Relaxed structures from a DFT study of SiH2OCH(CH3)2 adsorbed on Si-terminated C54-TiSi2(111)

They can include metastable forms and reference structures, such as a clean host or a free molecule. Learned potentials proposed many of the starting structures, and made any amorphous part.

A slab (C3H9OSi49Ti24), relaxed in rev-vdW-DF2 with the first 30 atoms held:
86
Lattice="11.8869 0 0 -3.2621 11.4608 0 0 0 25" pbc="T T F"
Si 0.07 2.651 6
Si 6.014 2.651 6
Si 2.945 6.471 6
Si 8.889 6.471 6
Si -0.123 10.292 6
Si 5.82 10.292 6
Si 3.042 1.896 6.934
Si 8.986 1.896 6.934
Si -0.026 5.716 6.934
Si 5.917 5.716 6.934
Si 2.849 9.536 6.934
Si 8.792 9.536 6.934
Ti 5.072 0.384 7.256
Ti 11.016 0.384 7.256
Ti 2.004 4.204 7.256
Ti 7.947 4.204 7.256
Ti -1.065 8.024 7.256
Ti 4.879 8.024 7.256
Ti -0.968 3.448 8.19
Ti 4.975 3.448 8.19
Ti 1.907 7.269 8.19
Ti 7.85 7.269 8.19
Ti -1.162 11.089 8.19
Ti 4.782 11.089 8.19
Si 1.062 1.936 8.512
Si 7.005 1.936 8.512
Si 3.937 5.757 8.512
Si 9.88 5.757 8.512
Si 0.868 9.577 8.512
Si 6.812 9.577 8.512
Si 3.995 1.217 9.455
Si 9.923 1.227 9.454
Si 0.93 5.03 9.455
Si 6.866 5.034 9.451
Si -2.142 8.849 9.46
Si 3.799 8.851 9.455
Si 2.924 3.454 9.727
Si 8.857 3.462 9.736
Si -0.149 7.269 9.727
Si 5.786 7.27 9.724
Si 2.73 11.102 9.738
Si 8.643 11.105 9.755
Si -0.058 2.688 10.521
Si 5.892 2.698 10.541
Si 2.827 6.523 10.54
Si 8.761 6.518 10.534
Si -0.209 10.366 10.524
Si 5.713 10.364 10.507
Ti 2.001 1.194 11.134
Ti -1.078 5.008 11.127
Ti 4.865 5.004 11.118
Ti 1.788 8.82 11.123
Ti 7.731 8.817 11.116
Ti 7.932 1.184 11.151
Ti 4.912 0.47 11.885
Ti 1.887 4.295 11.877
Ti 7.775 4.276 11.891
Ti -1.199 8.071 11.892
Ti 4.721 8.088 11.887
Ti 10.859 0.469 12.02
Si 3.792 2.758 12.282
Si 9.719 2.779 12.273
Si 0.745 6.568 12.25
Si 6.674 6.577 12.254
Si -2.321 10.344 12.268
Si 3.558 10.391 12.276
Si 5.866 10.231 12.836
Si 6.127 2.622 12.903
Si 0.157 2.764 12.86
Si 3.075 6.442 12.907
Si 9.015 6.432 12.885
Si 0.036 10.23 12.889
H 10.827 0.557 13.986
Si -2.946 11.332 14.337
H 7.776 8.726 14.553
H 1.202 0.909 14.932
C 7.956 9.042 15.599
O 8.663 10.304 15.588
H -2.081 7.923 15.748
H 6.015 9.998 15.806
H 8.361 7.034 16.298
C 8.85 8.02 16.282
H 6.055 8.289 16.303
C 6.624 9.231 16.307
H 9.055 8.328 17.318
H 6.787 9.544 17.349

A slab (C3H9OSi49Ti24), relaxed in rev-vdW-DF2 with the first 30 atoms held:
86
Lattice="11.8869 0 0 -3.2621 11.4608 0 0 0 25" pbc="T T F"
Si 0.07 2.651 6
Si 6.014 2.651 6
Si 2.945 6.471 6
Si 8.889 6.471 6
Si -0.123 10.292 6
Si 5.82 10.292 6
Si 3.042 1.896 6.934
Si 8.986 1.896 6.934
Si -0.026 5.716 6.934
Si 5.917 5.716 6.934
Si 2.849 9.536 6.934
Si 8.792 9.536 6.934
Ti 5.072 0.384 7.256
Ti 11.016 0.384 7.256
Ti 2.004 4.204 7.256
Ti 7.947 4.204 7.256
Ti -1.065 8.024 7.256
Ti 4.879 8.024 7.256
Ti -0.968 3.448 8.19
Ti 4.975 3.448 8.19
Ti 1.907 7.269 8.19
Ti 7.85 7.269 8.19
Ti -1.162 11.089 8.19
Ti 4.782 11.089 8.19
Si 1.062 1.936 8.512
Si 7.005 1.936 8.512
Si 3.937 5.757 8.512
Si 9.88 5.757 8.512
Si 0.868 9.577 8.512
Si 6.812 9.577 8.512
Si 9.93 1.225 9.436
Si 4.003 1.214 9.458
Si 0.923 5.028 9.454
Si 6.871 5.029 9.46
Si 3.797 8.842 9.461
Si -2.136 8.851 9.459
Si 2.915 3.452 9.735
Si 8.866 3.461 9.725
Si -0.145 7.276 9.736
Si 5.792 7.269 9.734
Si 2.735 11.094 9.737
Si 8.669 11.092 9.72
Si 5.897 2.7 10.542
Si 2.815 6.513 10.546
Si 8.774 6.517 10.544
Si -0.228 10.347 10.534
Si 5.705 10.352 10.538
Si -0.069 2.71 10.562
Ti 1.992 1.184 11.119
Ti 7.943 1.193 11.136
Ti -1.081 5.01 11.099
Ti 4.869 5 11.127
Ti 1.8 8.822 11.146
Ti 7.739 8.809 11.108
Ti 10.882 0.434 11.909
Ti 4.936 0.45 11.895
Ti 1.824 4.229 11.911
Ti 7.837 4.249 11.904
Ti -1.201 8.089 11.905
Ti 4.737 8.073 11.913
Si 9.873 2.768 12.249
Si 6.7 6.552 12.247
Si -2.344 10.375 12.241
Si 3.815 2.75 12.258
Si 0.742 6.554 12.265
Si 3.634 10.397 12.259
Si 6.156 2.608 12.902
Si 3.076 6.395 12.905
Si 9.033 6.433 12.907
Si 5.967 10.214 12.883
Si -0.014 10.267 12.897
Si 0.343 2.43 13.033
Si 11.142 0.314 14.466
O 0.446 1.659 14.721
H 10.032 0.835 15.344
H 2.593 3.253 15.257
H 8.513 10.68 15.283
H 0.238 4.299 15.448
H 2.851 1.582 15.828
C 0.809 2.287 16.016
C 2.307 2.517 16.024
H 10.797 3.329 16.15
C -0.014 3.547 16.212
H 0.532 1.526 16.764
H 2.618 2.905 17.006
H 0.197 3.978 17.201

A slab (C3H9OSi49Ti24), relaxed in rev-vdW-DF2 with the first 30 atoms held:
86
Lattice="11.8869 0 0 -3.2621 11.4608 0 0 0 25" pbc="T T F"
Si 0.07 2.651 6
Si 6.014 2.651 6
Si 2.945 6.471 6
Si 8.889 6.471 6
Si -0.123 10.292 6
Si 5.82 10.292 6
Si 3.042 1.896 6.934
Si 8.986 1.896 6.934
Si -0.026 5.716 6.934
Si 5.917 5.716 6.934
Si 2.849 9.536 6.934
Si 8.792 9.536 6.934
Ti 5.072 0.384 7.256
Ti 11.016 0.384 7.256
Ti 2.004 4.204 7.256
Ti 7.947 4.204 7.256
Ti -1.065 8.024 7.256
Ti 4.879 8.024 7.256
Ti -0.968 3.448 8.19
Ti 4.975 3.448 8.19
Ti 1.907 7.269 8.19
Ti 7.85 7.269 8.19
Ti -1.162 11.089 8.19
Ti 4.782 11.089 8.19
Si 1.062 1.936 8.512
Si 7.005 1.936 8.512
Si 3.937 5.757 8.512
Si 9.88 5.757 8.512
Si 0.868 9.577 8.512
Si 6.812 9.577 8.512
Si 6.861 5.046 9.437
Si 3.992 1.202 9.46
Si 9.944 1.211 9.458
Si 0.935 5.034 9.458
Si -2.144 8.847 9.455
Si 3.802 8.849 9.46
Si 2.929 3.453 9.736
Si 8.861 3.453 9.721
Si -0.153 7.272 9.737
Si 5.798 7.282 9.726
Si 2.723 11.089 9.734
Si 8.673 11.096 9.735
Si -0.034 2.707 10.532
Si 5.899 2.712 10.539
Si 2.828 6.519 10.54
Si -0.252 10.333 10.547
Si 5.705 10.338 10.542
Si 8.752 6.532 10.564
Ti 1.994 1.181 11.143
Ti 7.933 1.168 11.107
Ti -1.074 5.004 11.115
Ti 4.874 5.013 11.138
Ti 1.801 8.819 11.128
Ti 7.737 8.831 11.099
Ti 4.929 0.433 11.912
Ti 10.88 0.449 11.902
Ti 1.867 4.271 11.893
Ti 7.813 4.253 11.916
Ti -1.243 8.052 11.914
Ti 4.768 8.071 11.904
Si 9.74 2.738 12.236
Si 6.802 6.588 12.247
Si 3.63 10.373 12.247
Si 3.826 2.756 12.26
Si 0.738 6.57 12.277
Si -2.326 10.376 12.262
Si 0.186 2.619 12.893
Si 6.16 2.571 12.885
Si 3.083 6.433 12.899
Si 0.008 10.215 12.906
Si 5.963 10.257 12.905
Si 9.161 6.26 13.027
Si 8.135 4.114 14.473
O 9.309 5.494 14.686
H -0.026 4.941 15.204
H 8.802 3.014 15.255
H 7.032 4.595 15.377
H -1.413 6.984 15.454
C 10.091 6.018 15.832
C -0.644 5.073 16.104
H -1.012 4.087 16.426
H 8.334 6.906 16.739
H -0.008 5.483 16.903
C 9.165 6.24 17.01
H 8.75 5.288 17.371
H 9.727 6.703 17.834

A slab (C3H9OSi49Ti24), relaxed in rev-vdW-DF2 with the first 30 atoms held:
86
Lattice="11.8869 0 0 -3.2621 11.4608 0 0 0 25" pbc="T T F"
Si 0.07 2.651 6
Si 6.014 2.651 6
Si 2.945 6.471 6
Si 8.889 6.471 6
Si -0.123 10.292 6
Si 5.82 10.292 6
Si 3.042 1.896 6.934
Si 8.986 1.896 6.934
Si -0.026 5.716 6.934
Si 5.917 5.716 6.934
Si 2.849 9.536 6.934
Si 8.792 9.536 6.934
Ti 5.072 0.384 7.256
Ti 11.016 0.384 7.256
Ti 2.004 4.204 7.256
Ti 7.947 4.204 7.256
Ti -1.065 8.024 7.256
Ti 4.879 8.024 7.256
Ti -0.968 3.448 8.19
Ti 4.975 3.448 8.19
Ti 1.907 7.269 8.19
Ti 7.85 7.269 8.19
Ti -1.162 11.089 8.19
Ti 4.782 11.089 8.19
Si 1.062 1.936 8.512
Si 7.005 1.936 8.512
Si 3.937 5.757 8.512
Si 9.88 5.757 8.512
Si 0.868 9.577 8.512
Si 6.812 9.577 8.512
Si 9.922 1.216 9.441
Si 4.002 1.21 9.459
Si 0.93 5.025 9.461
Si 6.87 5.032 9.457
Si 3.796 8.841 9.45
Si -2.136 8.853 9.462
Si 2.923 3.448 9.737
Si 8.863 3.459 9.73
Si -0.143 7.271 9.74
Si 5.791 7.271 9.723
Si 2.735 11.093 9.728
Si 8.661 11.093 9.73
Si -0.049 2.685 10.548
Si 5.895 2.704 10.543
Si 2.816 6.513 10.549
Si 8.774 6.518 10.546
Si -0.225 10.341 10.534
Si 5.685 10.36 10.558
Ti 2.006 1.175 11.12
Ti 7.931 1.191 11.109
Ti -1.075 4.998 11.127
Ti 4.865 5 11.125
Ti 1.811 8.829 11.145
Ti 7.731 8.823 11.113
Ti 4.96 0.435 11.902
Ti 10.857 0.41 11.94
Ti 1.867 4.26 11.904
Ti 7.805 4.269 11.901
Ti -1.2 8.086 11.906
Ti 4.744 8.081 11.888
Si 9.754 2.752 12.233
Si 6.696 6.566 12.236
Si -2.329 10.383 12.242
Si 3.82 2.736 12.266
Si 0.753 6.566 12.268
Si 3.734 10.404 12.257
Si 0.209 2.59 12.903
Si 6.162 2.6 12.904
Si 3.094 6.43 12.912
Si 9.031 6.431 12.908
Si 0.003 10.256 12.895
Si 6.055 10.1 13.007
Si 11.003 0.055 14.504
O 6.589 10.138 14.763
H 6.565 7.44 15.221
H 4.322 8.697 15.33
H -2.966 11.022 15.301
H 10.362 1.079 15.405
H 8.036 8.21 15.882
C 6.954 8.085 16.025
C 6.246 9.425 16.019
C 4.737 9.332 16.129
H 4.273 10.326 16.064
H 6.649 10.08 16.809
H 6.784 7.578 16.986
H 4.467 8.883 17.096

A slab (C3H9OSi49Ti24), relaxed in rev-vdW-DF2 with the first 30 atoms held:
86
Lattice="11.8869 0 0 -3.2621 11.4608 0 0 0 25" pbc="T T F"
Si 0.07 2.651 6
Si 6.014 2.651 6
Si 2.945 6.471 6
Si 8.889 6.471 6
Si -0.123 10.292 6
Si 5.82 10.292 6
Si 3.042 1.896 6.934
Si 8.986 1.896 6.934
Si -0.026 5.716 6.934
Si 5.917 5.716 6.934
Si 2.849 9.536 6.934
Si 8.792 9.536 6.934
Ti 5.072 0.384 7.256
Ti 11.016 0.384 7.256
Ti 2.004 4.204 7.256
Ti 7.947 4.204 7.256
Ti -1.065 8.024 7.256
Ti 4.879 8.024 7.256
Ti -0.968 3.448 8.19
Ti 4.975 3.448 8.19
Ti 1.907 7.269 8.19
Ti 7.85 7.269 8.19
Ti -1.162 11.089 8.19
Ti 4.782 11.089 8.19
Si 1.062 1.936 8.512
Si 7.005 1.936 8.512
Si 3.937 5.757 8.512
Si 9.88 5.757 8.512
Si 0.868 9.577 8.512
Si 6.812 9.577 8.512
Si 3.993 1.218 9.455
Si 9.924 1.229 9.455
Si 0.928 5.033 9.454
Si 6.865 5.034 9.452
Si -2.143 8.849 9.458
Si 3.798 8.852 9.455
Si 2.922 3.457 9.724
Si 8.856 3.465 9.74
Si -0.148 7.273 9.729
Si 5.786 7.271 9.722
Si 2.731 11.106 9.737
Si 8.639 11.102 9.755
Si -0.057 2.687 10.515
Si 5.893 2.701 10.544
Si 2.825 6.524 10.539
Si 8.767 6.517 10.54
Si -0.203 10.365 10.51
Si 5.709 10.368 10.501
Ti 1.998 1.188 11.142
Ti -1.078 5.005 11.134
Ti 4.864 5.007 11.116
Ti 1.79 8.822 11.128
Ti 7.727 8.812 11.108
Ti 7.932 1.186 11.153
Ti 4.913 0.471 11.883
Ti 1.885 4.299 11.873
Ti 7.772 4.282 11.895
Ti -1.203 8.078 11.89
Ti 4.715 8.086 11.885
Ti 10.868 0.487 12.026
Si 3.797 2.764 12.271
Si 9.706 2.78 12.279
Si 0.739 6.571 12.253
Si 6.67 6.581 12.252
Si -2.338 10.341 12.278
Si 3.564 10.397 12.28
Si 0.149 2.774 12.846
Si 5.876 10.205 12.822
Si 6.129 2.623 12.908
Si 3.069 6.441 12.907
Si 9 6.46 12.901
Si 0.019 10.238 12.866
H 10.765 0.543 14.015
Si 8.577 10.914 14.38
H 2.065 1.435 14.519
H 7.857 9.795 15.047
O 0.931 0.032 15.563
C 1.837 1.161 15.567
H 0.319 11.344 15.73
H 0.213 2.596 15.767
H 1.811 3.215 16.248
C 3.12 0.731 16.257
H 3.841 1.563 16.264
C 1.158 2.329 16.265
H 2.914 0.431 17.295
H 0.937 2.07 17.311
